Relaxed crystal structures

Li2FeBO4 (Pc), relaxed in r2SCAN+U:
{"group": "Pn", "cell": {"a": 6.096, "b": 5.055, "c": 4.74, "beta": 89.76}, "sites": [["Li", "2a", 0.127, 0.1876, 0.494], ["Li", "2a", 0.3799, 0.6513, 0.4912], ["Fe", "2a", 0.1332, 0.8233, -0.0039], ["B", "2a", 0.3794, 0.3213, 0.0017], ["O", "2a", 0.1785, 0.1819, 0.9007], ["O", "2a", 0.3731, 0.6013, 0.9061], ["O", "2a", 0.3848, 0.3088, 0.3137], ["O", "2a", 0.5825, 0.1908, 0.8912]]}

Na2FeBO4 (Pc), relaxed in r2SCAN+U:
{"group": "Pn", "cell": {"a": 6.918, "b": 5.131, "c": 5.012, "beta": 89.76}, "sites": [["Na", "2a", 0.127, 0.2057, 0.485], ["Na", "2a", 0.3816, 0.6847, 0.4789], ["Fe", "2a", 0.1312, 0.8049, -0.0011], ["B", "2a", 0.3801, 0.3049, 0.0032], ["O", "2a", 0.2045, 0.1532, 0.9287], ["O", "2a", 0.3445, 0.5854, 0.9389], ["O", "2a", 0.414, 0.2743, 0.2944], ["O", "2a", 0.5578, 0.2189, 0.8605]]}

K2FeGaO4 (Pc), relaxed in r2SCAN+U:
{"group": "Pn", "cell": {"a": 8.068, "b": 5.611, "c": 5.566, "beta": 89.89}, "sites": [["K", "2a", 0.125, 0.2251, 0.49], ["K", "2a", 0.3784, 0.7253, 0.4894], ["Fe", "2a", 0.1269, 0.7934, 0.0103], ["Ga", "2a", 0.3768, 0.2938, 0.0111], ["O", "2a", 0.1922, 0.1111, 0.9502], ["O", "2a", 0.3156, 0.6061, 0.9517], ["O", "2a", 0.4341, 0.266, 0.3319], ["O", "2a", 0.5663, 0.2312, 0.837]]}

Li2FeGaO4 (Pc), relaxed in r2SCAN+U:
{"group": "Pn", "cell": {"a": 6.375, "b": 5.461, "c": 5.024, "beta": 89.99}, "sites": [["Li", "2a", 0.127, 0.1696, 0.494], ["Li", "2a", 0.3788, 0.6663, 0.4938], ["Fe", "2a", 0.1293, 0.8347, -0.003], ["Ga", "2a", 0.3768, 0.3347, -0.002], ["O", "2a", 0.1411, 0.1648, 0.8877], ["O", "2a", 0.369, 0.6564, 0.8882], ["O", "2a", 0.3866, 0.3223, 0.3669], ["O", "2a", 0.615, 0.1781, 0.8733]]}

Rb2FeGaO4 (Pc), relaxed in r2SCAN+U:
{"group": "Pn", "cell": {"a": 8.257, "b": 5.749, "c": 5.693, "beta": 89.93}, "sites": [["Rb", "2a", 0.125, 0.2356, 0.495], ["Rb", "2a", 0.3803, 0.7359, 0.4949], ["Fe", "2a", 0.1274, 0.7809, 0.0084], ["Ga", "2a", 0.3783, 0.2811, 0.0088], ["O", "2a", 0.2083, 0.0822, 0.9526], ["O", "2a", 0.3011, 0.5778, 0.9542], ["O", "2a", 0.4436, 0.2606, 0.3188], ["O", "2a", 0.559, 0.2361, 0.824]]}

Cs2FeScO4 (Pc), relaxed in r2SCAN+U:
{"group": "Pn", "cell": {"a": 8.415, "b": 6.166, "c": 6.195, "beta": 90.06}, "sites": [["Cs", "2a", 0.125, 0.1817, 0.497], ["Cs", "2a", 0.3804, 0.6882, 0.4972], ["Fe", "2a", 0.1294, 0.7935, 0.0042], ["Sc", "2a", 0.3756, 0.2939, 0.0039], ["O", "2a", 0.1994, 0.0832, 0.9801], ["O", "2a", 0.2995, 0.5961, 0.9791], ["O", "2a", 0.4765, 0.2555, 0.2877], ["O", "2a", 0.535, 0.2468, 0.7766]]}

Cs2FeScO4 (C2), relaxed in r2SCAN+U:
{"group": "C2", "cell": {"a": 10.424, "b": 6.028, "c": 10.561, "beta": 109.12}, "sites": [["Cs", "4c", 0.0513, 0, 0.1805], ["Cs", "4c", 0.0728, 0.4959, 0.6969], ["Fe", "4c", 0.1886, 0.5108, 0.0596], ["Sc", "4c", 0.1867, -0.0088, 0.5638], ["O", "2a", 0, 0.5474, 0], ["O", "2b", 0, 0.8727, 0.5], ["O", "4c", 0.1892, 0.2582, 0.457], ["O", "4c", 0.2334, 0.2189, 0.0268], ["O", "4c", 0.2416, 0.0709, 0.7557]]}
